Relaxed structures: R-3m NaHoS2(10-14) on Fm-3m SrS(100)

5 cells of NaHoS2(10-14) on 8 of SrS(100), with [3-2-1-1] along [011]; the film is strained by −3.1% and −4.4% in the plane and +2.1% along its normal. The learned potential PET-MAD placed the film on the substrate, for up to three pairs of terminations. DFT then relaxed up to 6 Å on each side of the interface, with the rest of the substrate held and the rest of the film rigid, and the same atoms of each slab alone.

The strained slab of R-3m NaHoS2(10-14) alone (35 Ho, 35 Na and 70 S atoms), relaxed in r2SCAN+rVV10:
140
Lattice="8.5205 0 0 0 17.041 0 0 0 30.72" pbc="T T F"
S 1.412 2.355 6.574
S 3.116 5.763 6.575
S 4.821 9.171 6.577
S 6.525 12.58 6.575
S 8.229 15.988 6.576
Na 4.018 3.183 6.731
Na 5.721 6.591 6.738
Na 7.427 10 6.734
Na 0.61 13.408 6.736
Na 2.314 16.816 6.73
S 4.967 0.578 6.889
Ho 7.521 1.431 6.945
S 6.671 3.986 6.89
Ho 0.704 4.84 6.944
S 8.375 7.395 6.89
Ho 2.408 8.248 6.945
S 1.559 10.803 6.89
Ho 4.112 11.656 6.945
S 3.263 14.211 6.89
Ho 5.816 15.064 6.945
Ho 4.896 0.613 9.627
S 7.443 1.47 9.576
Na 1.523 2.301 9.595
Ho 6.6 4.021 9.627
S 0.627 4.878 9.576
Na 3.227 5.709 9.591
Ho 8.304 7.429 9.627
S 2.331 8.286 9.576
Na 4.931 9.117 9.591
Ho 1.488 10.837 9.627
S 4.035 11.694 9.576
Na 6.635 12.525 9.594
Ho 3.192 14.246 9.627
S 5.739 15.103 9.576
Na 8.339 15.933 9.592
S 4.097 3.143 9.761
S 5.801 6.551 9.761
S 7.505 9.96 9.761
S 0.689 13.368 9.761
S 2.393 16.776 9.761
S 4.926 0.589 12.379
S 6.63 3.998 12.379
S 8.334 7.406 12.379
S 1.518 10.814 12.379
S 3.222 14.222 12.379
Na 7.509 1.441 12.501
Ho 4.102 3.143 12.502
Na 0.693 4.849 12.501
Ho 5.806 6.551 12.502
Na 2.397 8.257 12.501
Ho 7.511 9.959 12.502
Na 4.101 11.665 12.501
Ho 0.694 13.367 12.502
Na 5.805 15.074 12.501
Ho 2.398 16.776 12.502
S 1.573 2.292 12.624
S 3.277 5.7 12.624
S 4.981 9.109 12.624
S 6.685 12.517 12.624
S 8.389 15.925 12.624
S 4.119 3.123 15.236
S 5.823 6.531 15.236
S 7.527 9.94 15.236
S 0.71 13.348 15.236
S 2.414 16.756 15.236
Na 4.998 0.566 15.358
Ho 1.591 2.268 15.359
Na 6.702 3.975 15.358
Ho 3.295 5.676 15.359
Na 8.406 7.383 15.358
Ho 4.999 9.085 15.359
Na 1.59 10.791 15.358
Ho 6.703 12.493 15.359
Na 3.294 14.199 15.358
Ho 8.407 15.901 15.359
S 7.582 1.418 15.482
S 0.765 4.826 15.482
S 2.47 8.234 15.482
S 4.174 11.642 15.482
S 5.878 15.05 15.482
S 1.607 2.249 18.094
S 3.311 5.657 18.094
S 5.015 9.065 18.094
S 6.719 12.473 18.094
S 8.424 15.882 18.094
Ho 7.6 1.394 18.217
Na 4.191 3.1 18.216
Ho 0.784 4.802 18.217
Na 5.895 6.508 18.216
Ho 2.488 8.21 18.217
Na 7.599 9.917 18.216
Ho 4.192 11.618 18.217
Na 0.782 13.325 18.216
Ho 5.896 15.027 18.217
Na 2.486 16.733 18.216
S 5.07 0.543 18.339
S 6.774 3.951 18.339
S 8.479 7.36 18.339
S 1.662 10.768 18.339
S 3.366 14.176 18.339
S 7.615 1.392 20.976
S 0.798 4.8 20.976
S 2.502 8.208 20.976
S 4.207 11.616 20.976
S 5.911 15.024 20.976
Ho 5.099 0.518 21.109
Na 1.66 2.239 21.122
Ho 6.803 3.926 21.109
Na 3.364 5.647 21.122
Ho 8.507 7.335 21.109
Na 5.068 9.055 21.122
Ho 1.691 10.743 21.109
Na 6.772 12.463 21.122
Ho 3.395 14.151 21.109
Na 8.476 15.872 21.122
S 4.248 3.075 21.152
S 5.952 6.483 21.152
S 7.656 9.892 21.152
S 0.839 13.3 21.152
S 2.543 16.708 21.152
Ho 4.165 3.115 23.812
Ho 5.869 6.524 23.812
Ho 7.573 9.932 23.812
Ho 0.757 13.34 23.812
Ho 2.461 16.748 23.812
S 5.028 0.555 23.858
S 6.732 3.963 23.858
S 8.436 7.372 23.858
S 1.619 10.78 23.858
S 3.324 14.188 23.858
Na 7.675 1.363 23.978
Na 0.858 4.771 23.978
Na 2.562 8.179 23.978
Na 4.266 11.587 23.978
Na 5.971 14.995 23.978
S 1.741 2.198 24.176
S 3.445 5.606 24.176
S 5.15 9.015 24.176
S 6.854 12.423 24.176
S 0.037 15.831 24.176
